Relaxed crystal structures

Sc2SiI2 (R-3m), relaxed in r2SCAN+rVV10:
{"group": "R-3m", "cell": {"a": 3.981, "c": 30.634}, "sites": [["Sc", "6c", 0, 0, 0.3807], ["Si", "3a", 0, 0, 0], ["I", "6c", 0, 0, 0.2239]]}

Y2GeI2 (R-3m), relaxed in r2SCAN+rVV10:
{"group": "R-3m", "cell": {"a": 4.215, "c": 31.629}, "sites": [["Y", "6c", 0, 0, 0.3824], ["Ge", "3a", 0, 0, 0], ["I", "6c", 0, 0, 0.221]]}

Y2CI2 (R-3m), relaxed in r2SCAN+rVV10:
{"group": "R-3m", "cell": {"a": 3.858, "c": 31.353}, "sites": [["Y", "6c", 0, 0, 0.3751], ["C", "3a", 0, 0, 0], ["I", "6c", 0, 0, 0.2229]]}

Sc2CCl2 (R-3m), relaxed in r2SCAN+rVV10:
{"group": "R-3m", "cell": {"a": 3.427, "c": 26.517}, "sites": [["Sc", "6c", 0, 0, 0.3796], ["C", "3a", 0, 0, 0], ["Cl", "6c", 0, 0, 0.2244]]}

Sc2CBr2 (R-3m), relaxed in r2SCAN+rVV10:
{"group": "R-3m", "cell": {"a": 3.504, "c": 28.026}, "sites": [["Sc", "6c", 0, 0, 0.3765], ["C", "3a", 0, 0, 0], ["Br", "6c", 0, 0, 0.225]]}

Sc2CI2 (R-3m), relaxed in r2SCAN+rVV10:
{"group": "R-3m", "cell": {"a": 3.65, "c": 30.087}, "sites": [["Sc", "6c", 0, 0, 0.3725], ["C", "3a", 0, 0, 0], ["I", "6c", 0, 0, 0.2265]]}

Lu2CCl2 (R-3m), relaxed in r2SCAN+rVV10:
{"group": "R-3m", "cell": {"a": 3.577, "c": 27.099}, "sites": [["Lu", "6c", 0, 0, 0.3809], ["C", "3a", 0, 0, 0], ["Cl", "6c", 0, 0, 0.2223]]}

Sc2CBr2 (P3m1), relaxed in r2SCAN+rVV10:
{"group": "P3m1", "cell": {"a": 3.48, "c": 9.472}, "sites": [["C", "1a", 0, 0, 0], ["Sc", "1b", "1/3", "2/3", 0.1326], ["Sc", "1c", "2/3", "1/3", 0.8736], ["Br", "1a", 0, 0, 0.3333], ["Br", "1b", "1/3", "2/3", 0.6804]]}

Sc2CBr2 (R-3m), relaxed in r2SCAN+D4:
{"group": "R-3m", "cell": {"a": 3.505, "c": 28.259}, "sites": [["Sc", "6c", 0, 0, 0.3761], ["C", "3a", 0, 0, 0], ["Br", "6c", 0, 0, 0.2259]]}

La2CI2 (R-3m), relaxed in r2SCAN+rVV10:
{"group": "R-3m", "cell": {"a": 4.101, "c": 32.444}, "sites": [["La", "6c", 0, 0, 0.3777], ["C", "3a", 0, 0, 0], ["I", "6c", 0, 0, 0.2195]]}

Lu2CBr2 (R-3m), relaxed in r2SCAN+rVV10:
{"group": "R-3m", "cell": {"a": 3.638, "c": 28.701}, "sites": [["Lu", "6c", 0, 0, 0.3778], ["C", "3a", 0, 0, 0], ["Br", "6c", 0, 0, 0.2229]]}
